Relaxed structures from a DFT study of interstitial H at the C core of the Lomer edge dislocation in SiC (F-43m)

They can include metastable forms and reference structures, such as a clean host or a free molecule. Learned potentials proposed many of the starting structures, and made any amorphous part.

The defect in the perfect supercell (C288HSi288, charge +1), relaxed in r2SCAN:
577
Lattice="16.0065 -15.0911 0 16.0065 15.0911 0 0 0 12.3218" pbc="T T T"
C 16.005 -13.207 -0.001
Si 17.785 -12.577 -0.001
C 12.45 -10.689 -0.001
C 17.786 -10.69 0
Si 14.229 -10.06 -0.001
Si 19.564 -10.061 0
C 8.893 -8.173 -0.001
C 14.229 -8.174 -0.001
C 19.567 -8.173 0
Si 10.672 -7.545 -0.001
Si 16.007 -7.545 0
Si 21.343 -7.544 0
C 10.671 -5.659 -0.001
C 16.007 -5.659 0
C 21.346 -5.657 -0.001
Si 7.114 -5.031 -0.001
Si 12.45 -5.032 0
Si 17.784 -5.03 0
Si 23.114 -5.018 0
C 7.113 -3.144 -0.001
C 12.449 -3.145 0
C 17.785 -3.144 0
C 23.12 -3.138 -0.001
Si 3.557 -2.515 -0.001
Si 8.892 -2.517 -0.001
Si 14.228 -2.517 0
Si 19.561 -2.513 0
Si 24.889 -2.498 0.001
C 3.555 -0.629 -0.001
C 8.892 -0.63 0
C 14.228 -0.63 0
C 19.563 -0.628 0
C 24.898 -0.621 0
C 30.228 -0.636 -0.001
Si 5.335 -0.002 -0.001
Si 10.671 -0.006 0
Si 16.006 -0.002 0
Si 21.34 0.004 0
Si 26.677 0.007 -0.001
C 5.335 1.886 0
C 10.671 1.883 0
C 16.007 1.885 0
C 21.342 1.888 -0.001
C 26.678 1.889 -0.001
Si 7.113 2.51 0
Si 12.451 2.504 0
Si 17.786 2.514 0
Si 23.119 2.52 -0.001
Si 28.457 2.518 -0.001
C 7.114 4.401 0
C 12.452 4.396 0
C 17.785 4.401 0
C 23.12 4.404 -0.001
Si 8.891 5.01 0
Si 14.234 5.022 0
Si 19.565 5.031 -0.001
Si 24.899 5.033 -0.001
C 8.91 6.913 0
C 14.231 6.912 0
C 19.564 6.917 -0.001
Si 10.73 7.395 0.005
Si 16.014 7.543 -0.001
Si 21.343 7.546 -0.001
C 16.002 9.43 -0.001
C 21.341 9.432 -0.001
C 10.612 9.458 0.004
Si 17.787 10.061 -0.001
C 17.782 11.946 -0.001
Si 14.226 12.571 -0.001
Si 16.005 15.089 -0.001
Si 15.118 -12.575 1.54
C 15.118 -10.69 1.54
C 20.455 -10.689 1.54
Si 11.561 -10.059 1.54
Si 16.896 -10.061 1.54
C 11.561 -8.174 1.54
C 16.898 -8.174 1.54
C 22.237 -8.173 1.539
Si 8.004 -7.545 1.54
Si 13.339 -7.546 1.54
Si 18.675 -7.545 1.54
C 8.003 -5.659 1.54
C 13.339 -5.66 1.54
C 18.676 -5.659 1.539
C 24.015 -5.653 1.543
Si 9.782 -5.031 1.54
Si 15.117 -5.031 1.54
Si 20.45 -5.028 1.54
C 4.444 -3.144 1.54
C 9.781 -3.145 1.54
C 15.117 -3.145 1.54
C 20.453 -3.143 1.54
C 25.783 -3.118 1.549
Si 6.224 -2.516 1.54
Si 11.56 -2.518 1.54
Si 16.895 -2.515 1.54
Si 22.226 -2.509 1.542
Si 27.566 -2.506 1.547
C 0.887 -0.63 1.54
C 6.224 -0.629 1.54
C 11.56 -0.631 1.54
C 16.896 -0.629 1.54
C 22.23 -0.625 1.54
C 27.567 -0.627 1.539
Si 2.667 0 1.54
Si 8.002 -0.004 1.54
Si 13.339 -0.005 1.54
Si 18.673 0.001 1.54
Si 24.006 0.009 1.541
Si 29.346 0.003 1.541
C 2.668 1.886 1.54
C 8.003 1.885 1.54
C 13.34 1.883 1.541
C 18.674 1.887 1.54
C 24.009 1.891 1.54
C 29.346 1.886 1.539
Si 4.446 2.514 1.54
Si 9.781 2.505 1.541
Si 15.119 2.511 1.54
Si 20.452 2.517 1.54
Si 25.788 2.519 1.54
C 9.784 4.397 1.542
C 15.118 4.399 1.541
C 20.453 4.403 1.54
C 25.789 4.403 1.54
Si 6.224 5.028 1.542
Si 11.567 5.001 1.549
Si 16.899 5.028 1.54
Si 22.232 5.033 1.54
C 16.897 6.916 1.54
C 22.231 6.918 1.54
Si 13.357 7.535 1.545
Si 18.677 7.545 1.54
C 13.323 9.423 1.537
C 18.672 9.432 1.539
Si 15.119 10.061 1.538
Si 20.453 10.061 1.54
C 15.111 11.944 1.539
Si 16.896 12.576 1.539
Si 25.766 -4.972 1.614
C 11.577 6.902 1.559
Si 8.003 7.542 1.553
C 16.007 -13.205 3.08
Si 17.785 -12.576 3.08
C 12.45 -10.689 3.08
C 17.786 -10.69 3.08
Si 14.229 -10.06 3.08
Si 19.564 -10.061 3.08
C 8.893 -8.173 3.08
C 14.229 -8.175 3.08
C 19.566 -8.174 3.079
Si 10.672 -7.545 3.08
Si 16.007 -7.546 3.08
Si 21.341 -7.545 3.082
C 10.671 -5.659 3.08
C 16.007 -5.66 3.08
C 21.341 -5.658 3.08
Si 7.114 -5.03 3.08
Si 12.45 -5.032 3.08
Si 17.784 -5.03 3.08
Si 23.111 -5.025 3.088
C 7.113 -3.144 3.08
C 12.45 -3.145 3.08
C 17.785 -3.144 3.08
C 23.118 -3.14 3.081
C 28.455 -3.143 3.081
Si 3.557 -2.515 3.08
Si 8.892 -2.517 3.08
Si 14.228 -2.517 3.08
Si 19.561 -2.513 3.08
Si 24.889 -2.496 3.093
C 3.556 -0.629 3.08
C 8.892 -0.63 3.08
C 14.228 -0.63 3.08
C 19.563 -0.628 3.08
C 24.896 -0.619 3.083
C 30.234 -0.629 3.08
Si 0.001 0.001 3.08
Si 5.335 -0.001 3.08
Si 10.671 -0.005 3.081
Si 16.006 -0.002 3.08
Si 21.339 0.004 3.081
Si 26.677 0.006 3.081
C 5.335 1.886 3.08
C 10.672 1.884 3.081
C 16.007 1.885 3.08
C 21.341 1.889 3.08
C 26.678 1.889 3.08
Si 7.113 2.512 3.081
Si 12.452 2.506 3.083
Si 17.786 2.515 3.08
Si 23.119 2.52 3.08
Si 28.457 2.518 3.08
C 7.115 4.401 3.08
C 12.454 4.395 3.086
C 17.785 4.401 3.08
C 23.12 4.404 3.08
Si 8.892 5.024 3.084
Si 14.234 5.024 3.082
Si 19.565 5.031 3.08
Si 24.899 5.033 3.08
C 8.895 6.915 3.084
C 14.232 6.914 3.083
C 19.564 6.917 3.08
Si 10.667 7.545 3.092
Si 16.012 7.544 3.081
Si 21.343 7.547 3.08
C 10.673 9.436 3.09
C 16.001 9.431 3.078
C 21.341 9.433 3.08
Si 12.452 10.066 3.088
Si 17.785 10.061 3.079
C 17.782 11.947 3.079
Si 14.229 12.579 3.082
Si 15.118 -12.575 4.62
C 15.118 -10.689 4.62
C 20.454 -10.69 4.62
Si 11.561 -10.059 4.62
Si 16.896 -10.061 4.62
C 11.561 -8.174 4.62
C 16.897 -8.175 4.62
C 22.232 -8.174 4.62
Si 8.004 -7.545 4.62
Si 13.339 -7.546 4.62
Si 18.674 -7.545 4.62
C 8.003 -5.659 4.62
C 13.339 -5.66 4.62
C 18.674 -5.659 4.62
C 24.009 -5.658 4.622
Si 9.782 -5.031 4.62
Si 15.117 -5.031 4.62
Si 20.449 -5.028 4.621
Si 25.783 -5.024 4.632
C 4.445 -3.144 4.62
C 9.781 -3.145 4.62
C 15.117 -3.145 4.62
C 20.451 -3.143 4.62
C 25.786 -3.14 4.622
Si 6.224 -2.516 4.62
Si 11.56 -2.518 4.62
Si 16.895 -2.516 4.62
Si 22.225 -2.51 4.622
Si 27.566 -2.509 4.623
C 0.889 -0.629 4.62
C 6.224 -0.629 4.62
C 11.56 -0.63 4.621
C 16.896 -0.629 4.62
C 22.23 -0.626 4.621
C 27.566 -0.627 4.62
Si 2.668 0 4.62
Si 8.003 -0.002 4.62
Si 13.339 -0.004 4.621
Si 18.673 0.001 4.62
Si 24.006 0.009 4.622
Si 29.346 0.003 4.621
C 2.668 1.887 4.62
C 8.004 1.886 4.62
C 13.34 1.884 4.622
C 18.674 1.887 4.62
C 24.009 1.891 4.621
C 29.346 1.887 4.62
Si 4.446 2.514 4.62
Si 9.782 2.511 4.621
Si 15.119 2.512 4.621
Si 20.452 2.517 4.62
Si 25.788 2.519 4.62
C 9.783 4.4 4.621
C 15.119 4.4 4.622
C 20.453 4.403 4.62
C 25.789 4.403 4.62
Si 6.224 5.029 4.621
Si 11.561 5.026 4.623
Si 16.898 5.029 4.621
Si 22.231 5.033 4.62
C 11.562 6.917 4.621
C 16.897 6.916 4.621
C 22.231 6.918 4.62
Si 8 7.546 4.625
Si 13.342 7.545 4.622
Si 18.677 7.546 4.62
C 13.339 9.432 4.62
C 18.672 9.432 4.619
Si 15.12 10.062 4.621
Si 20.453 10.061 4.62
C 15.116 11.947 4.62
Si 16.897 12.578 4.62
C 16.007 -13.204 6.16
Si 17.785 -12.576 6.16
C 12.45 -10.689 6.16
C 17.786 -10.69 6.16
Si 14.229 -10.06 6.16
Si 19.563 -10.061 6.16
C 8.893 -8.173 6.16
C 14.229 -8.175 6.16
C 19.565 -8.174 6.161
Si 10.672 -7.545 6.16
Si 16.007 -7.546 6.16
Si 21.34 -7.545 6.161
C 10.671 -5.659 6.16
C 16.007 -5.66 6.161
C 21.341 -5.658 6.161
Si 7.114 -5.03 6.16
Si 12.45 -5.032 6.16
Si 17.783 -5.03 6.16
Si 23.114 -5.027 6.16
C 7.113 -3.144 6.16
C 12.45 -3.145 6.16
C 17.784 -3.144 6.16
C 23.118 -3.141 6.16
C 28.455 -3.143 6.16
Si 3.557 -2.515 6.16
Si 8.892 -2.517 6.16
Si 14.228 -2.517 6.161
Si 19.56 -2.513 6.16
Si 24.894 -2.507 6.16
C 3.557 -0.629 6.16
C 8.892 -0.629 6.16
C 14.229 -0.631 6.161
C 19.562 -0.628 6.16
C 24.897 -0.624 6.16
C 30.234 -0.628 6.16
Si 0.001 0.002 6.16
Si 5.335 -0.001 6.16
Si 10.671 -0.003 6.161
Si 16.006 -0.002 6.161
Si 21.339 0.004 6.16
Si 26.676 0.005 6.16
C 5.336 1.886 6.16
C 10.672 1.885 6.161
C 16.007 1.885 6.161
C 21.341 1.889 6.16
C 26.677 1.889 6.16
Si 7.114 2.513 6.161
Si 12.45 2.511 6.161
Si 17.786 2.515 6.16
Si 23.119 2.521 6.16
Si 28.457 2.518 6.16
C 7.115 4.401 6.161
C 12.451 4.401 6.161
C 17.786 4.401 6.16
C 23.12 4.405 6.16
Si 8.892 5.027 6.161
Si 14.23 5.028 6.161
Si 19.565 5.031 6.16
Si 24.899 5.033 6.16
C 8.894 6.917 6.161
C 14.229 6.916 6.161
C 19.564 6.918 6.16
Si 10.67 7.545 6.161
Si 16.009 7.545 6.16
Si 21.343 7.547 6.16
C 10.672 9.433 6.161
C 16.006 9.432 6.16
C 21.34 9.433 6.16
Si 12.451 10.064 6.16
Si 17.787 10.062 6.16
C 17.784 11.947 6.16
Si 14.229 12.579 6.16
Si 15.118 -12.575 7.7
C 15.118 -10.689 7.701
C 20.454 -10.689 7.701
Si 11.561 -10.059 7.701
Si 16.896 -10.061 7.701
C 11.561 -8.174 7.701
C 16.897 -8.175 7.701
C 22.233 -8.174 7.701
Si 8.004 -7.545 7.701
Si 13.339 -7.546 7.701
Si 18.674 -7.545 7.701
C 8.003 -5.659 7.7
C 13.339 -5.66 7.701
C 18.674 -5.659 7.701
C 24.009 -5.658 7.699
Si 9.782 -5.031 7.701
Si 15.117 -5.031 7.701
Si 20.449 -5.028 7.7
Si 25.783 -5.023 7.688
C 4.445 -3.144 7.701
C 9.781 -3.145 7.701
C 15.117 -3.145 7.701
C 20.451 -3.143 7.7
C 25.786 -3.139 7.699
Si 6.224 -2.516 7.701
Si 11.56 -2.518 7.701
Si 16.895 -2.516 7.701
Si 22.225 -2.51 7.698
Si 27.566 -2.509 7.697
C 0.889 -0.629 7.7
C 6.224 -0.629 7.701
C 11.56 -0.63 7.7
C 16.896 -0.629 7.701
C 22.23 -0.625 7.7
C 27.566 -0.626 7.7
Si 2.668 0 7.7
Si 8.003 -0.002 7.701
Si 13.339 -0.004 7.7
Si 18.673 0.001 7.701
Si 24.005 0.01 7.698
Si 29.346 0.003 7.7
C 2.668 1.887 7.701
C 8.004 1.886 7.701
C 13.34 1.884 7.7
C 18.674 1.887 7.701
C 24.008 1.892 7.7
C 29.346 1.887 7.7
Si 4.446 2.514 7.7
Si 9.782 2.511 7.7
Si 15.119 2.512 7.7
Si 20.452 2.517 7.701
Si 25.788 2.519 7.7
C 9.783 4.4 7.7
C 15.119 4.4 7.7
C 20.453 4.403 7.701
C 25.789 4.403 7.701
Si 6.224 5.029 7.7
Si 11.561 5.026 7.699
Si 16.898 5.029 7.7
Si 22.231 5.033 7.701
C 11.562 6.918 7.703
C 16.897 6.916 7.7
C 22.231 6.918 7.701
Si 8 7.546 7.697
Si 13.342 7.545 7.699
Si 18.677 7.546 7.7
C 13.34 9.432 7.699
C 18.672 9.432 7.701
Si 15.12 10.063 7.699
Si 20.453 10.061 7.701
C 15.117 11.947 7.7
Si 16.897 12.578 7.7
C 16.007 -13.205 9.241
Si 17.786 -12.576 9.241
C 12.45 -10.689 9.241
C 17.786 -10.689 9.241
Si 14.229 -10.06 9.241
Si 19.564 -10.061 9.241
C 8.893 -8.173 9.241
C 14.229 -8.174 9.241
C 19.566 -8.174 9.242
Si 10.672 -7.545 9.241
Si 16.007 -7.546 9.241
Si 21.341 -7.545 9.239
C 10.671 -5.659 9.241
C 16.007 -5.66 9.241
C 21.342 -5.658 9.241
Si 7.114 -5.03 9.241
Si 12.45 -5.032 9.241
Si 17.784 -5.03 9.241
Si 23.111 -5.024 9.233
C 7.113 -3.144 9.241
C 12.45 -3.145 9.241
C 17.785 -3.144 9.241
C 23.118 -3.14 9.239
C 28.455 -3.142 9.239
Si 3.557 -2.515 9.241
Si 8.892 -2.517 9.241
Si 14.228 -2.517 9.241
Si 19.561 -2.513 9.241
Si 24.888 -2.494 9.227
C 3.556 -0.629 9.241
C 8.892 -0.63 9.241
C 14.228 -0.63 9.241
C 19.563 -0.628 9.241
C 24.896 -0.618 9.238
C 30.234 -0.628 9.241
Si 0.001 0.002 9.24
Si 5.335 -0.001 9.241
Si 10.671 -0.005 9.241
Si 16.006 -0.002 9.241
Si 21.339 0.004 9.24
Si 26.677 0.007 9.239
C 5.335 1.886 9.241
C 10.672 1.884 9.24
C 16.007 1.885 9.241
C 21.341 1.889 9.241
C 26.678 1.889 9.241
Si 7.113 2.512 9.24
Si 12.451 2.506 9.239
Si 17.786 2.515 9.241
Si 23.119 2.52 9.241
Si 28.457 2.518 9.241
C 7.115 4.401 9.241
C 12.454 4.396 9.237
C 17.785 4.401 9.241
C 23.12 4.404 9.241
Si 8.892 5.024 9.238
Si 14.234 5.024 9.239
Si 19.565 5.031 9.241
Si 24.899 5.033 9.241
C 8.896 6.915 9.238
C 14.232 6.914 9.238
C 19.564 6.917 9.241
Si 10.667 7.545 9.233
Si 16.012 7.544 9.239
Si 21.343 7.547 9.241
C 10.674 9.437 9.232
C 16.002 9.431 9.241
C 21.341 9.433 9.241
Si 12.454 10.067 9.231
Si 17.786 10.061 9.241
C 17.783 11.947 9.241
Si 14.23 12.58 9.238
Si 25.767 -4.96 10.701
Si 15.118 -12.575 10.781
C 15.118 -10.69 10.781
C 20.455 -10.689 10.781
Si 11.561 -10.059 10.781
Si 16.896 -10.061 10.781
C 11.561 -8.174 10.781
C 16.898 -8.174 10.781
C 22.237 -8.172 10.783
Si 8.004 -7.545 10.781
Si 13.339 -7.546 10.781
Si 18.675 -7.545 10.781
C 8.003 -5.659 10.781
C 13.339 -5.66 10.781
C 18.676 -5.659 10.782
C 24.018 -5.651 10.778
Si 9.782 -5.031 10.781
Si 15.117 -5.031 10.781
Si 20.45 -5.028 10.781
C 4.445 -3.144 10.781
C 9.781 -3.145 10.781
C 15.117 -3.145 10.781
C 20.453 -3.143 10.781
C 25.783 -3.112 10.772
Si 6.224 -2.516 10.781
Si 11.56 -2.518 10.781
Si 16.895 -2.515 10.781
Si 22.226 -2.509 10.779
Si 27.568 -2.504 10.773
C 0.887 -0.63 10.781
C 6.224 -0.629 10.781
C 11.56 -0.631 10.781
C 16.896 -0.629 10.781
C 22.23 -0.625 10.781
C 27.567 -0.626 10.781
Si 2.667 0 10.781
Si 8.002 -0.004 10.781
Si 13.339 -0.005 10.781
Si 18.673 0.001 10.781
Si 24.006 0.009 10.78
Si 29.346 0.004 10.78
C 2.668 1.886 10.781
C 8.003 1.885 10.781
C 13.34 1.883 10.781
C 18.674 1.887 10.781
C 24.009 1.891 10.781
C 29.346 1.887 10.781
Si 4.446 2.514 10.781
Si 9.782 2.506 10.78
Si 15.119 2.511 10.781
Si 20.452 2.517 10.781
Si 25.788 2.519 10.781
C 9.784 4.397 10.78
C 15.118 4.399 10.781
C 20.453 4.403 10.781
C 25.789 4.403 10.781
Si 6.225 5.028 10.78
Si 11.567 5.002 10.774
Si 16.899 5.028 10.781
Si 22.232 5.033 10.781
C 11.576 6.904 10.768
C 16.897 6.916 10.781
C 22.231 6.918 10.781
Si 8.003 7.541 10.768
Si 13.357 7.535 10.776
Si 18.677 7.545 10.781
C 13.326 9.423 10.779
C 18.672 9.432 10.781
Si 15.121 10.061 10.781
Si 20.453 10.061 10.781
C 15.112 11.944 10.781
Si 16.896 12.576 10.781
C 28.433 -3.165 12.32
H 9.689 8.845 12.259
Si 12.477 10.051 12.316
